Relaxed surfaces of AlNb3Ti4 (Im-3m)

Miller indices refer to the conventional cell with roughly a = 6.5 Å. A slab's termination, or an adsorbate's site, needn't be the most stable one. Unless it was free, the lattice is the bulk crystal's, which may come from another functional.

A (110) slab (6 Al, 18 Nb and 24 Ti atoms), relaxed in r2SCAN with the first 16 atoms held:
48
Lattice="6.5178 0 0 0 9.2175 0 0 0 26.3019" pbc="T T F"
Ti 1.629 0 11.999
Ti 4.888 0 11.999
Nb 0 2.304 11.999
Nb 3.259 2.304 11.999
Ti 1.629 4.609 11.999
Ti 4.888 4.609 11.999
Nb 0 6.913 11.999
Nb 3.259 6.913 11.999
Al 0 0 14.303
Nb 3.259 0 14.303
Ti 1.629 2.304 14.303
Ti 4.888 2.304 14.303
Nb 0 4.609 14.303
Al 3.259 4.609 14.303
Ti 1.629 6.913 14.303
Ti 4.888 6.913 14.303
Ti 1.587 0 7.4
Ti 4.931 0 7.4
Ti 1.672 4.609 7.4
Ti 4.846 4.609 7.4
Nb 3.259 2.25 7.553
Nb 0 2.359 7.553
Nb 0 6.859 7.553
Nb 3.259 6.967 7.553
Nb 0 0 9.654
Al 3.259 0 9.669
Ti 1.629 2.304 9.715
Ti 4.888 2.304 9.715
Al 0 4.609 9.669
Nb 3.259 4.609 9.654
Ti 1.629 6.913 9.715
Ti 4.888 6.913 9.715
Ti 1.591 0 16.615
Ti 4.927 0 16.615
Nb 0 2.302 16.647
Nb 3.259 2.307 16.647
Ti 1.668 4.609 16.615
Ti 4.85 4.609 16.615
Nb 0 6.916 16.647
Nb 3.259 6.911 16.647
Nb 0 0 18.78
Al 3.259 0 18.78
Ti 1.629 2.304 18.787
Ti 4.888 2.304 18.787
Al 0 4.609 18.78
Nb 3.259 4.609 18.78
Ti 1.629 6.913 18.787
Ti 4.888 6.913 18.787

A (100) slab (4 Al, 12 Nb and 16 Ti atoms, net moment 0.1 μB), relaxed in r2SCAN with the first 16 atoms held:
32
Lattice="6.5178 0 0 0 6.5178 0 0 0 26.1861" pbc="T T F"
Ti 1.629 1.629 10.649
Ti 4.888 1.629 10.649
Ti 1.629 4.888 10.649
Ti 4.888 4.888 10.649
Al 0 0 12.278
Nb 3.259 0 12.278
Nb 0 3.259 12.278
Nb 3.259 3.259 12.278
Ti 1.629 1.629 13.908
Ti 4.888 1.629 13.908
Ti 1.629 4.888 13.908
Ti 4.888 4.888 13.908
Nb 0 0 15.537
Nb 3.259 0 15.537
Nb 0 3.259 15.537
Al 3.259 3.259 15.537
Ti 1.616 1.616 7.489
Ti 4.902 1.616 7.488
Ti 1.616 4.902 7.488
Ti 4.902 4.902 7.489
Nb 0 0 8.976
Nb 3.259 0 8.974
Nb 0 3.259 8.974
Al 3.259 3.259 9.06
Ti 4.901 1.617 17.145
Ti 1.617 4.901 17.145
Ti 1.627 1.627 17.155
Ti 4.891 4.891 17.155
Al 0 0 18.634
Nb 3.259 0 18.572
Nb 0 3.259 18.572
Nb 3.259 3.259 18.652

A (310) slab (10 Al, 30 Nb and 40 Ti atoms), relaxed in r2SCAN with the first 32 atoms held:
80
Lattice="6.5178 0 0 0 20.611 0 0 0 24.0549" pbc="T T F"
Ti 1.629 1.031 10.482
Ti 4.888 1.031 10.482
Nb 0 6.183 10.482
Al 3.259 6.183 10.482
Ti 1.629 11.336 10.482
Ti 4.888 11.336 10.482
Al 0 16.489 10.482
Nb 3.259 16.489 10.482
Nb 0 3.092 11.512
Nb 3.259 3.092 11.512
Ti 1.629 8.244 11.512
Ti 4.888 8.244 11.512
Nb 0 13.397 11.512
Nb 3.259 13.397 11.512
Ti 1.629 18.55 11.512
Ti 4.888 18.55 11.512
Nb 0 0 12.543
Al 3.259 0 12.543
Ti 1.629 5.153 12.543
Ti 4.888 5.153 12.543
Al 0 10.305 12.543
Nb 3.259 10.305 12.543
Ti 1.629 15.458 12.543
Ti 4.888 15.458 12.543
Ti 1.629 2.061 13.573
Ti 4.888 2.061 13.573
Nb 0 7.214 13.573
Nb 3.259 7.214 13.573
Ti 1.629 12.367 13.573
Ti 4.888 12.367 13.573
Nb 0 17.519 13.573
Nb 3.259 17.519 13.573
Ti 1.587 10.241 7.599
Ti 4.931 10.241 7.599
Ti 1.672 20.547 7.599
Ti 4.846 20.547 7.599
Nb 0 5.008 7.723
Nb 3.259 5.108 7.728
Nb 3.259 15.313 7.723
Nb 0 15.413 7.728
Nb 3.259 2.068 8.394
Ti 1.6 7.189 8.428
Ti 4.918 7.189 8.428
Nb 0 12.373 8.394
Ti 1.659 17.494 8.428
Ti 4.859 17.494 8.428
Al 0 2.05 8.469
Al 3.259 12.356 8.469
Nb 3.259 9.269 9.445
Nb 0 19.575 9.445
Nb 0 9.305 9.453
Nb 3.259 19.611 9.453
Ti 1.636 4.082 9.551
Ti 4.881 4.082 9.551
Ti 1.622 14.388 9.551
Ti 4.895 14.388 9.551
Al 0 4.115 14.546
Al 3.259 14.421 14.546
Nb 3.259 4.065 14.643
Ti 1.667 9.288 14.558
Ti 4.851 9.288 14.558
Nb 0 14.37 14.643
Ti 1.592 19.593 14.558
Ti 4.926 19.593 14.558
Ti 1.59 6.261 15.643
Ti 4.928 6.261 15.643
Ti 1.669 16.566 15.643
Ti 4.848 16.566 15.643
Nb 3.259 0.975 15.653
Nb 0 1.062 15.656
Nb 0 11.281 15.653
Nb 3.259 11.367 15.656
Nb 0 8.488 16.433
Nb 3.259 18.793 16.433
Ti 1.635 3.08 16.512
Ti 4.882 3.08 16.512
Al 3.259 8.317 16.507
Ti 1.624 13.386 16.512
Ti 4.894 13.386 16.512
Al 0 18.622 16.507

A (211) slab (8 Al, 24 Nb and 32 Ti atoms), relaxed in r2SCAN:
64
Lattice="9.2175 0 0 0 11.2891 0 0 0 25.4235" pbc="T T F"
Ti 2.34 2.674 7.626
Ti 2.34 8.319 7.626
Nb 2.494 5.555 7.712
Nb 2.494 11.2 7.712
Ti 4.664 1.152 8.713
Nb 4.458 3.954 8.727
Ti 4.664 6.796 8.713
Nb 4.458 9.598 8.727
Ti 0.079 0.931 8.788
Ti 0.079 6.575 8.788
Al 0.087 3.757 8.909
Al 0.087 9.402 8.909
Ti 6.896 4.907 9.962
Ti 6.896 10.552 9.962
Nb 2.314 1.906 10.106
Nb 6.921 2.065 10.09
Nb 2.314 7.551 10.106
Nb 6.921 7.71 10.09
Ti 2.305 4.751 10.241
Ti 2.305 10.396 10.241
Nb 9.145 0.004 11.347
Al 4.62 0.161 11.331
Nb 9.145 5.649 11.347
Al 4.62 5.806 11.331
Ti 4.515 2.971 11.381
Ti 4.515 8.615 11.381
Ti 9.184 2.769 11.476
Ti 9.184 8.413 11.476
Nb 6.834 3.779 12.506
Nb 6.834 9.424 12.506
Ti 2.276 0.931 12.718
Ti 6.884 0.95 12.706
Ti 2.276 6.576 12.718
Ti 6.884 6.595 12.706
Nb 2.225 3.747 12.917
Nb 2.225 9.391 12.917
Ti 4.576 4.757 13.947
Ti 4.576 10.402 13.947
Ti 9.123 4.555 14.042
Ti 9.123 10.2 14.042
Al 0.011 1.72 14.093
Nb 4.536 1.877 14.077
Al 0.011 7.365 14.093
Nb 4.536 7.522 14.077
Ti 6.914 2.775 15.183
Ti 6.914 8.419 15.183
Nb 2.312 5.461 15.334
Nb 6.922 5.62 15.318
Nb 2.312 11.105 15.334
Nb 6.922 11.264 15.318
Ti 2.287 2.619 15.462
Ti 2.287 8.263 15.462
Al 4.696 3.769 16.514
Al 4.696 9.413 16.514
Ti 4.688 0.951 16.636
Ti 4.688 6.595 16.636
Ti 0.055 0.73 16.71
Nb 9.067 3.572 16.697
Ti 0.055 6.374 16.71
Nb 9.067 9.217 16.697
Nb 7.103 1.971 17.712
Nb 7.103 7.615 17.712
Ti 6.949 4.852 17.798
Ti 6.949 10.497 17.798
